Relaxed point defects in Y2ScSi2 (P4/mbm)

Each is one defect in a periodic cell, named by the atoms that it adds and removes. Nearby atoms may have rearranged, and its site needn't be the most stable one. Unless it was free, the lattice is the bulk crystal's, which may come from another functional.

One interstitial N atom (NSc12Si24Y24, net moment 5 μB), relaxed in r2SCAN with the lattice free:
61
Lattice="-7.2398 -7.2398 0 -7.2398 7.2398 0 0 0 -12.7742" pbc="T T T"
Sc -0.007 0.002 -12.773
Sc -7.247 0.002 -12.729
Y -8.527 -4.886 -10.653
Y -6.044 -2.241 -10.653
Y -2.359 -1.278 -10.653
Y -9.489 -1.201 -10.653
N -7.247 0.002 -10.653
Y -5.004 1.204 -10.653
Y -12.134 1.282 -10.653
Y -8.449 2.244 -10.653
Y -5.967 4.889 -10.653
Sc -7.247 0.002 -8.576
Si -6.373 -4.483 -8.526
Sc -3.627 -3.618 -8.532
Si -8.139 -2.778 -8.498
Si -11.731 -0.871 -8.526
Si -4.467 -0.891 -8.498
Sc -0.007 0.002 -8.533
Si -10.027 0.894 -8.498
Si -2.762 0.875 -8.526
Si -6.354 2.782 -8.498
Sc -3.627 3.622 -8.532
Si -8.12 4.486 -8.526
Y -8.524 -4.897 -6.397
Y -5.973 -2.344 -6.396
Y -9.592 -1.272 -6.396
Y -2.347 -1.276 -6.397
Y -12.146 1.28 -6.397
Y -4.901 1.276 -6.396
Y -8.52 2.348 -6.396
Y -5.969 4.901 -6.397
Si -6.377 -4.489 -4.266
Sc -3.627 -3.618 -4.266
Si -8.119 -2.748 -4.266
Si -11.737 -0.868 -4.266
Si -4.497 -0.871 -4.266
Sc -7.247 0.002 -4.266
Sc -0.007 0.002 -4.266
Si -9.996 0.875 -4.266
Si -2.756 0.871 -4.266
Si -6.374 2.751 -4.266
Sc -3.627 3.622 -4.266
Si -8.116 4.492 -4.266
Y -8.524 -4.897 -2.134
Y -5.973 -2.344 -2.136
Y -9.592 -1.272 -2.136
Y -2.347 -1.276 -2.134
Y -12.146 1.28 -2.134
Y -4.901 1.276 -2.136
Y -8.52 2.348 -2.136
Y -5.969 4.901 -2.134
Si -6.373 -4.483 -0.005
Sc -3.627 -3.618 0.001
Si -8.139 -2.778 -0.033
Si -11.731 -0.871 -0.005
Si -4.467 -0.891 -0.033
Si -10.027 0.894 -0.033
Si -2.762 0.875 -0.005
Si -6.354 2.782 -0.033
Sc -3.627 3.622 0.001
Si -8.12 4.486 -0.005
